Relaxed structures from a DFT study of B substituting for Si at the coincidence interface of C54 TiSi2(001) with Si-terminated 3C-SiC(111)

They can include metastable forms and reference structures, such as a clean host or a free molecule. Learned potentials proposed many of the starting structures, and made any amorphous part.

A periodic cell (BC28Si69Ti21), relaxed in r2SCAN with the first 23 atoms held:
119
Lattice="7.1153 4.1324 0 -7.1577 4.1324 0 -0.29 -1.2874 25.1803" pbc="T T T"
Si -1.06 2.913 21.237
Si 0.956 5.28 21.221
Si -0.024 -0.039 21.256
Si 2.013 2.316 21.264
Si -4.133 3.515 21.3
Si 4.022 4.667 21.301
Si -2.12 5.855 21.264
C 3.356 1.147 21.791
C 0.277 1.771 21.862
C -2.76 2.281 21.937
C -5.852 2.922 21.937
C 5.426 3.492 21.93
C 2.333 4.121 21.936
C -0.731 4.649 21.858
Ti -1.344 1.059 23.666
Si -1.376 4.418 23.725
Si 1.046 -0.406 23.824
Si 0.933 2.021 23.757
Si 5.71 2.688 23.832
Si -3.173 2.805 23.844
Si 2.775 3.618 23.831
Ti 0.907 5.341 23.764
Ti 3.352 1.139 23.972
Ti 0.065 4.494 0.625
Si -2.326 3.003 0.745
Ti -4.607 4.466 0.745
Ti 4.748 4.51 0.739
Si 0.124 1.755 0.776
Si 2.486 5.965 0.762
Si 0.007 7.233 0.799
Si 2.394 3.073 0.899
Si -2.268 5.915 0.897
Ti 0.099 0.359 2.923
Si -2.238 1.741 2.913
Si 2.492 1.72 2.927
Si -4.737 3.106 2.927
Si 0.035 3.104 2.865
Si 4.817 3.131 2.925
Ti -2.298 4.455 2.921
Ti 2.442 4.524 2.934
Si 0.114 5.874 2.873
Si -1.108 1.052 5.025
Ti -3.484 2.429 5.042
Ti 1.273 2.437 5.029
Ti -1.116 6.539 5.02
Si -5.853 3.817 5.075
Si -1.064 3.822 5.055
Si 3.666 3.815 5.05
Si -3.512 5.158 5.054
Si 1.216 5.173 5.082
Si 1.377 1.081 7.123
Si 5.947 3.826 7.052
Ti -1.067 2.381 7.168
Ti 3.664 2.432 7.205
Si -3.479 3.808 7.189
Si 1.264 3.801 7.19
Si -1.178 5.154 7.176
Si 3.59 5.177 7.154
Ti 1.206 6.58 7.264
B 0.059 0.562 8.533
Si -2.274 3.049 9.242
Ti 4.868 4.487 9.228
Si 2.374 3.1 9.338
Ti 0.086 4.535 9.304
Si 2.521 5.815 9.323
Ti -4.692 4.466 9.379
Si -2.283 5.931 9.376
Si -0.106 7.045 9.589
Si 0.19 0.87 10.707
Si -2.486 1.665 11.359
Si 3.093 2.002 11.364
Si 0.056 3.171 11.44
Ti -2.256 4.351 11.381
Si -4.473 2.972 11.497
Ti 2.368 4.424 11.613
Si 0.11 5.683 11.59
Ti 5.429 3.372 11.786
Si 2.024 2.312 13.642
Si 0.005 -0.06 13.664
Si -1.029 2.95 13.705
Si 4.079 4.738 13.705
Si -2.118 5.756 13.728
Si -4.148 3.48 13.777
Si 0.919 5.318 13.813
C 0.32 1.723 14.296
C 5.388 3.464 14.264
C 2.34 4.115 14.258
C -2.732 2.342 14.376
C -5.834 2.919 14.425
C -0.726 4.671 14.445
C -3.822 5.259 14.389
Si 0.313 1.722 16.214
Si 5.393 3.489 16.196
Si 2.335 4.096 16.21
Si -2.751 2.324 16.253
Si -5.83 2.918 16.281
Si -0.739 4.678 16.293
Si -3.807 5.27 16.262
C -1.39 1.126 16.833
C 3.694 2.92 16.837
C 0.641 3.495 16.848
C 1.662 0.553 16.886
C -4.454 1.721 16.859
C -2.442 4.091 16.888
C -0.414 6.458 16.874
Si -1.395 1.13 18.738
Si 3.695 2.915 18.746
Si 0.632 3.49 18.739
Si 1.669 0.555 18.77
Si -4.447 1.722 18.754
Si -2.445 4.091 18.767
Si -0.416 6.465 18.753
C -0.031 -0.034 19.374
C 1.99 2.338 19.366
C -1.081 2.901 19.35
C -4.136 3.479 19.39
C 4.03 4.673 19.391
C 0.959 5.271 19.358
C -2.097 5.871 19.368

A periodic cell (BC28Si69Ti21), relaxed in r2SCAN with the first 23 atoms held:
119
Lattice="7.1153 4.1324 0 -7.1577 4.1324 0 -0.29 -1.2874 25.1803" pbc="T T T"
Si -1.06 2.913 21.237
Si 0.956 5.28 21.221
Si -0.024 -0.039 21.256
Si 2.013 2.316 21.264
Si -4.133 3.515 21.3
Si 4.022 4.667 21.301
Si -2.12 5.855 21.264
C 3.356 1.147 21.791
C 0.277 1.771 21.862
C -2.76 2.281 21.937
C -5.852 2.922 21.937
C 5.426 3.492 21.93
C 2.333 4.121 21.936
C -0.731 4.649 21.858
Ti -1.344 1.059 23.666
Si -1.376 4.418 23.725
Si 1.046 -0.406 23.824
Si 0.933 2.021 23.757
Si 5.71 2.688 23.832
Si -3.173 2.805 23.844
Si 2.775 3.618 23.831
Ti 0.907 5.341 23.764
Ti 3.352 1.139 23.972
Ti 0.04 4.491 0.628
Si -2.346 3.002 0.747
Ti 4.727 4.512 0.741
Si 0.101 1.756 0.788
Ti -4.629 4.469 0.755
Si 2.46 5.962 0.766
Si -0.016 7.234 0.803
Si 2.37 3.073 0.898
Si -2.29 5.923 0.903
Ti 0.026 0.362 2.934
Si -2.307 1.742 2.93
Si 2.411 1.731 2.939
Si -4.812 3.11 2.932
Si -0.036 3.112 2.874
Si 4.739 3.139 2.932
Ti -2.377 4.464 2.924
Ti 2.367 4.529 2.935
Si 0.037 5.878 2.884
Si -1.209 1.034 5.046
Ti 1.179 2.436 5.046
Ti -1.208 6.558 5.037
Ti -3.563 2.451 5.051
Si -5.915 3.822 5.092
Si 3.574 3.824 5.061
Si -1.152 3.851 5.05
Si -3.612 5.179 5.07
Si 1.131 5.189 5.086
Si 3.463 5.199 7.146
Si 1.106 1.038 7.207
Ti -1.22 2.444 7.153
Ti 3.541 2.448 7.218
Si -3.604 3.845 7.211
Si 1.158 3.826 7.179
Si 5.945 3.845 7.151
Si -1.296 5.183 7.193
Ti 1.078 6.578 7.3
Ti 4.625 4.458 9.213
Si -0.06 1.705 9.34
Si -2.468 3.038 9.26
Ti -0.07 4.463 9.311
Si 2.204 3.05 9.354
Ti -4.825 4.473 9.408
Si 2.363 5.829 9.383
Si -2.343 5.956 9.386
Si -0.17 7.518 9.57
Si -2.482 1.625 11.325
Si 3.046 2.002 11.352
Si -0.05 3.055 11.416
Ti -2.349 4.371 11.404
Si -4.647 2.972 11.534
B -6.636 3.573 11.584
Ti 2.339 4.365 11.648
Si 0.126 5.632 11.571
Ti 5.372 3.27 11.743
Si 0.122 -0.071 13.596
Si 2.081 2.292 13.657
Si -0.969 2.926 13.7
Si 4.12 4.722 13.675
Si -2.056 5.739 13.733
Si -4.069 3.472 13.783
Si 0.962 5.289 13.808
C 5.471 3.461 14.21
C 0.377 1.695 14.284
C 2.387 4.093 14.257
C -2.672 2.32 14.362
C -5.772 2.896 14.418
C -3.764 5.251 14.4
C -0.68 4.645 14.452
Si 0.354 1.701 16.206
Si -2.71 2.306 16.247
Si 5.44 3.479 16.174
Si 2.371 4.08 16.203
Si -5.787 2.9 16.274
Si -0.702 4.658 16.294
Si -3.766 5.256 16.266
C -1.352 1.111 16.826
C 3.737 2.911 16.825
C 0.677 3.476 16.844
C 1.699 0.536 16.884
C -4.416 1.706 16.854
C -2.407 4.074 16.889
C -0.377 6.444 16.865
Si -1.373 1.121 18.735
Si 3.719 2.909 18.741
Si 0.653 3.479 18.736
Si -0.395 6.457 18.748
Si 1.69 0.545 18.768
Si -4.425 1.713 18.752
Si -2.424 4.081 18.767
C -1.062 2.893 19.349
C -0.012 -0.042 19.373
C 2.011 2.331 19.362
C -4.118 3.471 19.39
C 4.05 4.666 19.389
C 0.978 5.263 19.354
C -2.078 5.864 19.365

A periodic cell (BC28Si69Ti21), relaxed in r2SCAN with the first 23 atoms held:
119
Lattice="7.1153 4.1324 0 -7.1577 4.1324 0 -0.29 -1.2874 25.1803" pbc="T T T"
Si -1.06 2.913 21.237
Si 0.956 5.28 21.221
Si -0.024 -0.039 21.256
Si 2.013 2.316 21.264
Si -4.133 3.515 21.3
Si 4.022 4.667 21.301
Si -2.12 5.855 21.264
C 3.356 1.147 21.791
C 0.277 1.771 21.862
C -2.76 2.281 21.937
C -5.852 2.922 21.937
C 5.426 3.492 21.93
C 2.333 4.121 21.936
C -0.731 4.649 21.858
Ti -1.344 1.059 23.666
Si -1.376 4.418 23.725
Si 1.046 -0.406 23.824
Si 0.933 2.021 23.757
Si 5.71 2.688 23.832
Si -3.173 2.805 23.844
Si 2.775 3.618 23.831
Ti 0.907 5.341 23.764
Ti 3.352 1.139 23.972
Ti 0.04 4.462 0.627
Si -2.346 2.975 0.745
Ti 4.729 4.483 0.746
Si 0.109 1.723 0.789
Ti -4.628 4.439 0.751
Si 2.462 5.934 0.768
Si -0.014 7.204 0.808
Si 2.374 3.043 0.899
Si -2.286 5.892 0.904
Ti 0.064 0.32 2.943
Si -2.269 1.701 2.932
Si 2.451 1.685 2.935
Si -4.766 3.066 2.932
Si -0.001 3.068 2.873
Si 4.776 3.097 2.939
Ti -2.336 4.42 2.926
Ti 2.407 4.485 2.94
Si 0.073 5.833 2.885
Ti 1.214 2.36 5.04
Ti -1.176 6.474 5.045
Si -1.186 0.957 5.053
Ti -3.53 2.364 5.059
Si -5.879 3.724 5.083
Si -1.114 3.764 5.058
Si 3.615 3.756 5.07
Si -3.576 5.104 5.061
Si 1.154 5.102 5.087
Si 1.209 0.931 7.172
Ti -1.167 2.335 7.178
Ti 3.605 2.363 7.212
Si 1.238 3.745 7.178
Si 6.015 3.738 7.168
Si -3.546 3.761 7.196
Si -1.233 5.081 7.199
Si 3.512 5.11 7.191
Ti 1.178 6.48 7.305
Si 0.149 1.695 9.239
Si -2.437 2.974 9.249
Ti 4.724 4.363 9.236
Ti -0.016 4.331 9.342
Si 2.317 3.004 9.364
Ti -4.736 4.417 9.397
Si -2.347 5.835 9.398
Si 2.4 5.715 9.488
Si -0.141 7.186 9.465
Si 0.618 0.424 11.341
Si -2.841 1.631 11.27
Si 3.187 1.987 11.41
Ti -2.325 4.237 11.397
Si 0.022 2.938 11.469
Si 0.121 5.59 11.51
Ti 5.457 3.236 11.723
B -4.573 4.197 11.739
Ti 2.304 4.237 11.716
Si 0.023 -0.023 13.72
Si 2.041 2.326 13.681
Si -1.011 2.974 13.712
Si -4.151 3.607 13.664
Si 4.065 4.775 13.671
Si -2.104 5.791 13.74
Si 0.932 5.349 13.767
C 5.404 3.512 14.245
C 0.331 1.749 14.331
C -2.743 2.398 14.309
C 2.344 4.144 14.255
C -5.799 2.95 14.373
C -0.706 4.703 14.432
C -3.794 5.316 14.428
Si 0.324 1.746 16.233
Si -2.748 2.359 16.218
Si 5.4 3.518 16.193
Si 2.344 4.118 16.2
Si -5.803 2.941 16.253
Si -0.723 4.702 16.284
Si -3.787 5.303 16.274
C -1.389 1.156 16.822
C -4.441 1.745 16.842
C 3.706 2.951 16.843
C 0.653 3.52 16.849
C 1.677 0.571 16.884
C -2.427 4.114 16.882
C -0.394 6.486 16.854
Si -1.394 1.147 18.733
Si -4.439 1.737 18.746
Si 3.703 2.933 18.748
Si 0.64 3.505 18.74
Si -0.405 6.48 18.743
Si 1.676 0.564 18.768
Si -2.435 4.103 18.763
C -1.074 2.913 19.349
C -0.028 -0.021 19.369
C 1.997 2.349 19.364
C -4.129 3.49 19.387
C 4.035 4.688 19.391
C 0.967 5.285 19.353
C -2.088 5.883 19.362

A periodic cell (BC28Si69Ti21), relaxed in r2SCAN with the first 23 atoms held:
119
Lattice="7.1153 4.1324 0 -7.1577 4.1324 0 -0.29 -1.2874 25.1803" pbc="T T T"
Si -1.06 2.913 21.237
Si 0.956 5.28 21.221
Si -0.024 -0.039 21.256
Si 2.013 2.316 21.264
Si -4.133 3.515 21.3
Si 4.022 4.667 21.301
Si -2.12 5.855 21.264
C 3.356 1.147 21.791
C 0.277 1.771 21.862
C -2.76 2.281 21.937
C -5.852 2.922 21.937
C 5.426 3.492 21.93
C 2.333 4.121 21.936
C -0.731 4.649 21.858
Ti -1.344 1.059 23.666
Si -1.376 4.418 23.725
Si 1.046 -0.406 23.824
Si 0.933 2.021 23.757
Si 5.71 2.688 23.832
Si -3.173 2.805 23.844
Si 2.775 3.618 23.831
Ti 0.907 5.341 23.764
Ti 3.352 1.139 23.972
Ti 0.056 4.496 0.624
Si -2.33 3.005 0.744
Ti -4.614 4.471 0.748
Ti 4.742 4.514 0.741
Si 0.118 1.758 0.78
Si 2.475 5.965 0.76
Si 0.001 7.238 0.804
Si 2.386 3.075 0.896
Si -2.276 5.925 0.898
Ti 0.07 0.367 2.928
Si -2.263 1.746 2.924
Si 2.462 1.727 2.929
Si -4.754 3.109 2.923
Si 0.007 3.114 2.864
Si 4.79 3.138 2.93
Ti -2.33 4.465 2.914
Ti 2.415 4.528 2.93
Si 0.078 5.878 2.878
Si -1.158 1.038 5.035
Ti 1.236 2.441 5.026
Si 3.634 3.819 5.049
Si -1.092 3.861 5.037
Ti -1.151 6.563 5.044
Ti -3.508 2.449 5.053
Si -5.855 3.812 5.054
Si -3.554 5.173 5.057
Si 1.183 5.182 5.069
Si 1.217 1.02 7.147
Ti -1.156 2.445 7.134
Ti 3.611 2.444 7.197
Si -3.518 3.839 7.213
Si 1.262 3.827 7.165
Si 6.024 3.848 7.167
Si -1.231 5.183 7.195
Si 3.572 5.178 7.157
Ti 1.189 6.577 7.249
Si 0.157 1.884 9.153
Si -2.297 3.072 9.283
Ti 0.051 4.503 9.317
Ti 4.79 4.527 9.263
Si 2.471 5.841 9.305
Si 2.375 3.114 9.359
Ti -4.767 4.524 9.402
Si -2.367 5.961 9.403
Si -0.149 7.217 9.429
B -2.937 1.804 10.852
Si 0.4 0.588 11.178
Si 2.967 1.985 11.434
Si -0.025 3.089 11.412
Ti -2.329 4.376 11.394
Si -4.473 2.989 11.485
Si 0.12 5.709 11.534
Ti 2.448 4.486 11.579
Ti 5.318 3.274 11.725
Si 0.036 -0.05 13.69
Si 2.057 2.277 13.688
Si -1.009 2.946 13.703
Si 4.052 4.704 13.678
Si -2.09 5.746 13.725
Si -4.097 3.478 13.763
Si 0.94 5.302 13.779
C 5.418 3.465 14.241
C 0.334 1.72 14.317
C -2.706 2.312 14.338
C 2.339 4.086 14.288
C -5.804 2.915 14.396
C -0.702 4.664 14.438
C -3.783 5.243 14.419
Si 0.326 1.718 16.228
Si -2.731 2.309 16.233
Si 5.407 3.483 16.192
Si 2.342 4.085 16.214
Si -5.812 2.912 16.268
Si -0.722 4.669 16.288
Si -3.784 5.257 16.276
C -1.377 1.117 16.832
C -4.439 1.716 16.848
C 3.71 2.913 16.838
C 1.676 0.544 16.887
C 0.65 3.488 16.857
C -2.423 4.075 16.887
C -0.397 6.452 16.864
Si -1.389 1.125 18.738
Si -4.438 1.72 18.749
Si 3.705 2.911 18.746
Si 0.638 3.486 18.744
Si -0.406 6.46 18.748
Si 1.677 0.548 18.77
Si -2.434 4.082 18.766
C -0.025 -0.038 19.373
C 1.998 2.334 19.365
C -1.074 2.895 19.353
C -4.128 3.475 19.389
C 4.036 4.67 19.39
C 0.968 5.269 19.355
C -2.088 5.865 19.364

A periodic cell (BC28Si69Ti21), relaxed in r2SCAN with the first 23 atoms held:
119
Lattice="7.1153 4.1324 0 -7.1577 4.1324 0 -0.29 -1.2874 25.1803" pbc="T T T"
Si -1.06 2.913 21.237
Si 0.956 5.28 21.221
Si -0.024 -0.039 21.256
Si 2.013 2.316 21.264
Si -4.133 3.515 21.3
Si 4.022 4.667 21.301
Si -2.12 5.855 21.264
C 3.356 1.147 21.791
C 0.277 1.771 21.862
C -2.76 2.281 21.937
C -5.852 2.922 21.937
C 5.426 3.492 21.93
C 2.333 4.121 21.936
C -0.731 4.649 21.858
Ti -1.344 1.059 23.666
Si -1.376 4.418 23.725
Si 1.046 -0.406 23.824
Si 0.933 2.021 23.757
Si 5.71 2.688 23.832
Si -3.173 2.805 23.844
Si 2.775 3.618 23.831
Ti 0.907 5.341 23.764
Ti 3.352 1.139 23.972
Ti 0.064 4.487 0.628
Si -2.323 2.996 0.746
Ti -4.608 4.46 0.747
Ti 4.748 4.503 0.744
Si 0.125 1.744 0.781
Si 2.484 5.958 0.761
Si 0.007 7.226 0.805
Si 2.395 3.062 0.899
Si -2.269 5.912 0.897
Ti 0.106 0.348 2.931
Si -2.226 1.728 2.924
Si 2.494 1.712 2.931
Si -4.723 3.093 2.927
Si 0.047 3.094 2.868
Si 4.825 3.12 2.931
Ti -2.294 4.447 2.918
Ti 2.451 4.513 2.93
Si 0.113 5.862 2.878
Si -1.12 1.005 5.042
Ti 1.274 2.405 5.041
Si -1.055 3.814 5.035
Si 3.671 3.796 5.049
Ti -1.115 6.53 5.04
Ti -3.472 2.416 5.054
Si -5.82 3.783 5.062
Si -3.515 5.144 5.057
Si 1.222 5.155 5.068
Ti -1.085 2.402 7.147
Si 1.286 0.971 7.177
Ti 3.679 2.413 7.184
Si -3.46 3.811 7.211
Si 1.316 3.803 7.166
Si 6.098 3.812 7.167
Si -1.159 5.116 7.168
Si 3.624 5.145 7.16
Ti 1.251 6.533 7.249
Si 0.2 1.797 9.207
Si -2.297 3.003 9.275
Ti 0.094 4.434 9.335
Ti 4.809 4.413 9.265
Si 2.511 5.765 9.337
Si 2.39 3.021 9.352
Ti -4.643 4.489 9.438
Si -2.251 5.89 9.352
Si -0.081 7.158 9.423
B 3.513 2.237 10.935
Si 0.493 0.486 11.223
Si -2.463 1.61 11.384
Ti -2.295 4.4 11.382
Si -4.454 2.955 11.5
Si 0.068 3.032 11.459
Si 0.172 5.66 11.523
Ti 2.41 4.312 11.617
Ti 5.384 3.237 11.783
Si 1.997 2.364 13.614
Si 0.022 -0.016 13.713
Si -1.047 2.961 13.72
Si 4.068 4.749 13.695
Si -2.113 5.759 13.732
Si -4.142 3.493 13.76
Si 0.913 5.326 13.786
C 5.401 3.482 14.247
C 0.306 1.751 14.327
C 2.336 4.139 14.273
C -3.843 5.288 14.338
C -2.741 2.351 14.379
C -5.834 2.933 14.409
C -0.725 4.682 14.448
Si 0.306 1.738 16.23
Si 5.393 3.498 16.196
Si 2.33 4.106 16.205
Si -3.819 5.284 16.232
Si -2.758 2.331 16.256
Si -5.831 2.925 16.276
Si -0.741 4.686 16.292
C -1.397 1.134 16.838
C 3.692 2.927 16.824
C 1.659 0.561 16.879
C -4.46 1.73 16.86
C 0.638 3.507 16.854
C -2.452 4.104 16.875
C -0.414 6.467 16.871
Si -1.399 1.135 18.741
Si 3.693 2.918 18.74
Si 0.63 3.496 18.742
Si 1.669 0.559 18.766
Si -4.45 1.727 18.755
Si -2.45 4.098 18.76
Si -0.417 6.47 18.752
C -1.085 2.907 19.348
C -0.032 -0.029 19.373
C 1.989 2.342 19.363
C -4.138 3.484 19.389
C 4.027 4.676 19.389
C 0.957 5.277 19.359
C -2.098 5.876 19.364

A periodic cell (BC28Si69Ti21), relaxed in r2SCAN with the first 23 atoms held:
119
Lattice="7.1153 4.1324 0 -7.1577 4.1324 0 -0.29 -1.2874 25.1803" pbc="T T T"
Si -1.06 2.913 21.237
Si 0.956 5.28 21.221
Si -0.024 -0.039 21.256
Si 2.013 2.316 21.264
Si -4.133 3.515 21.3
Si 4.022 4.667 21.301
Si -2.12 5.855 21.264
C 3.356 1.147 21.791
C 0.277 1.771 21.862
C -2.76 2.281 21.937
C -5.852 2.922 21.937
C 5.426 3.492 21.93
C 2.333 4.121 21.936
C -0.731 4.649 21.858
Ti -1.344 1.059 23.666
Si -1.376 4.418 23.725
Si 1.046 -0.406 23.824
Si 0.933 2.021 23.757
Si 5.71 2.688 23.832
Si -3.173 2.805 23.844
Si 2.775 3.618 23.831
Ti 0.907 5.341 23.764
Ti 3.352 1.139 23.972
Ti 0.07 4.502 0.629
Si -2.317 3.01 0.75
Ti 4.754 4.517 0.746
Si 0.13 1.761 0.785
Ti -4.603 4.475 0.751
Si 2.489 5.97 0.762
Si 0.011 7.239 0.809
Si 2.4 3.079 0.902
Si -2.263 5.926 0.9
Ti 0.108 0.367 2.935
Si -2.223 1.747 2.929
Si 2.494 1.734 2.937
Si -4.72 3.113 2.931
Si 0.045 3.116 2.876
Si 4.827 3.138 2.937
Ti -2.294 4.468 2.925
Ti 2.453 4.532 2.938
Si 0.117 5.88 2.883
Si -1.115 1.036 5.047
Ti 1.28 2.444 5.05
Si -1.048 3.857 5.047
Ti -3.464 2.449 5.056
Si -5.812 3.816 5.065
Si 3.683 3.832 5.062
Si -3.509 5.185 5.066
Si 1.23 5.185 5.081
Ti -1.105 6.563 5.051
Ti -1.081 2.437 7.149
Si 1.288 1.016 7.169
Ti 3.683 2.455 7.21
Si -3.446 3.847 7.203
Si 1.299 3.842 7.198
Si 6.106 3.833 7.182
Si -1.153 5.174 7.211
Si 3.62 5.186 7.163
Ti 1.252 6.573 7.263
Si 0.227 1.858 9.198
Ti 4.837 4.484 9.247
Si -2.299 3.047 9.266
Si 2.427 3.113 9.369
Ti -4.65 4.504 9.411
Ti 0.1 4.521 9.406
Si 2.522 5.849 9.37
Si -2.272 5.936 9.38
Si -0.048 7.226 9.429
Si 0.58 0.501 11.222
Si -2.394 1.598 11.398
Si 3.149 1.986 11.386
Ti -2.102 4.383 11.396
Si -4.356 3.006 11.503
Si 0.124 3.066 11.457
Ti 2.4 4.433 11.625
Ti 5.548 3.131 11.673
B 0.225 5.227 11.651
Si 2.04 2.308 13.646
Si 0.034 -0.043 13.702
Si -1.053 2.939 13.716
Si 4.081 4.732 13.693
Si 0.856 5.329 13.658
Si -2.114 5.739 13.734
Si -4.141 3.47 13.774
C 5.407 3.465 14.235
C 2.325 4.126 14.214
C 0.32 1.731 14.302
C -2.739 2.328 14.39
C -5.841 2.901 14.391
C -0.728 4.661 14.44
C -3.82 5.251 14.396
Si 0.312 1.722 16.221
Si 5.395 3.483 16.192
Si 2.325 4.101 16.174
Si -2.756 2.317 16.259
Si -5.835 2.902 16.26
Si -0.739 4.669 16.285
Si -3.808 5.263 16.262
C -1.391 1.12 16.832
C 3.689 2.921 16.818
C 0.642 3.492 16.843
C 1.658 0.541 16.876
C -4.461 1.716 16.852
C -2.443 4.086 16.889
C -0.415 6.451 16.867
Si -1.396 1.126 18.738
Si -4.451 1.718 18.749
Si 3.692 2.915 18.737
Si 0.633 3.488 18.736
Si -0.417 6.461 18.749
Si 1.667 0.548 18.764
Si -2.445 4.088 18.766
C -1.08 2.899 19.349
C -0.032 -0.038 19.373
C 1.99 2.334 19.361
C -4.137 3.475 19.388
C 4.028 4.671 19.387
C 0.958 5.268 19.357
C -2.099 5.87 19.363

A periodic cell (BC28Si69Ti21), relaxed in r2SCAN with the first 23 atoms held:
119
Lattice="7.1153 4.1324 0 -7.1577 4.1324 0 -0.29 -1.2874 25.1803" pbc="T T T"
Si -1.06 2.913 21.237
Si 0.956 5.28 21.221
Si -0.024 -0.039 21.256
Si 2.013 2.316 21.264
Si -4.133 3.515 21.3
Si 4.022 4.667 21.301
Si -2.12 5.855 21.264
C 3.356 1.147 21.791
C 0.277 1.771 21.862
C -2.76 2.281 21.937
C -5.852 2.922 21.937
C 5.426 3.492 21.93
C 2.333 4.121 21.936
C -0.731 4.649 21.858
Ti -1.344 1.059 23.666
Si -1.376 4.418 23.725
Si 1.046 -0.406 23.824
Si 0.933 2.021 23.757
Si 5.71 2.688 23.832
Si -3.173 2.805 23.844
Si 2.775 3.618 23.831
Ti 0.907 5.341 23.764
Ti 3.352 1.139 23.972
Ti 0.022 4.476 0.628
Si -2.365 2.985 0.744
Ti 4.713 4.498 0.744
Si 0.088 1.744 0.788
Ti -4.645 4.456 0.756
Si 2.442 5.945 0.769
Si -0.03 7.222 0.806
Si 2.356 3.063 0.896
Si -2.307 5.913 0.907
Ti -0.014 0.349 2.936
Si -2.344 1.732 2.935
Si 2.376 1.716 2.935
Si -4.837 3.09 2.926
Si -0.078 3.095 2.868
Si 4.706 3.119 2.94
Ti -2.414 4.446 2.919
Ti 2.332 4.511 2.939
Si -0.007 5.862 2.89
Ti 1.132 2.412 5.034
Si -1.198 3.833 5.048
Si -1.262 1.006 5.051
Ti -3.612 2.414 5.063
Si -5.957 3.79 5.062
Si 3.529 3.8 5.07
Si -3.656 5.149 5.054
Si 1.074 5.15 5.074
Ti -1.256 6.543 5.065
Si 1.064 0.989 7.15
Ti -1.306 2.417 7.146
Ti 3.454 2.414 7.2
Si -3.705 3.804 7.195
Si 1.107 3.79 7.176
Si 5.838 3.817 7.228
Si 3.433 5.148 7.191
Si -1.389 5.167 7.21
Ti 1.022 6.544 7.248
Si -0.038 1.807 9.172
Si -2.486 3.177 9.226
Ti -0.144 4.425 9.326
Si 2.182 5.687 9.27
Si 2.183 3.005 9.366
Ti -4.925 4.421 9.374
Ti 4.606 4.531 9.406
Si -2.538 5.941 9.378
Si -0.244 7.207 9.447
Si -3.803 2.452 11.128
Si 0.306 0.559 11.193
Si 2.721 1.774 11.418
Si -0.146 3.025 11.437
Ti -2.415 4.45 11.428
Si 0.117 5.597 11.536
Ti 2.21 4.236 11.639
B 4.297 4.912 11.644
Ti 5.355 3.042 11.678
Si 0.083 -0.052 13.656
Si 2.092 2.269 13.732
Si -0.971 2.937 13.726
Si -3.938 3.539 13.654
Si 4.155 4.715 13.659
Si 0.983 5.301 13.765
Si -2.056 5.731 13.765
C 5.476 3.458 14.245
C 2.41 4.096 14.243
C 0.375 1.712 14.33
C -5.698 2.932 14.281
C -2.652 2.309 14.367
C -0.649 4.661 14.448
C -3.743 5.265 14.462
Si 0.36 1.711 16.234
Si -2.695 2.311 16.24
Si -5.745 2.921 16.207
Si 5.451 3.482 16.192
Si 2.387 4.086 16.199
Si -0.677 4.668 16.289
Si -3.748 5.262 16.297
C -1.342 1.116 16.841
C -4.405 1.717 16.835
C 3.75 2.92 16.844
C -0.34 6.458 16.837
C 1.711 0.538 16.884
C 0.695 3.486 16.851
C -2.383 4.078 16.892
Si -1.367 1.125 18.741
Si -4.419 1.721 18.743
Si 3.728 2.915 18.748
Si 0.665 3.484 18.741
Si -0.374 6.464 18.735
Si 1.697 0.543 18.768
Si -2.409 4.083 18.767
C -0.005 -0.039 19.374
C 2.019 2.331 19.363
C -1.052 2.896 19.352
C -4.108 3.474 19.388
C 4.053 4.674 19.391
C 0.988 5.268 19.353
C -2.063 5.869 19.359
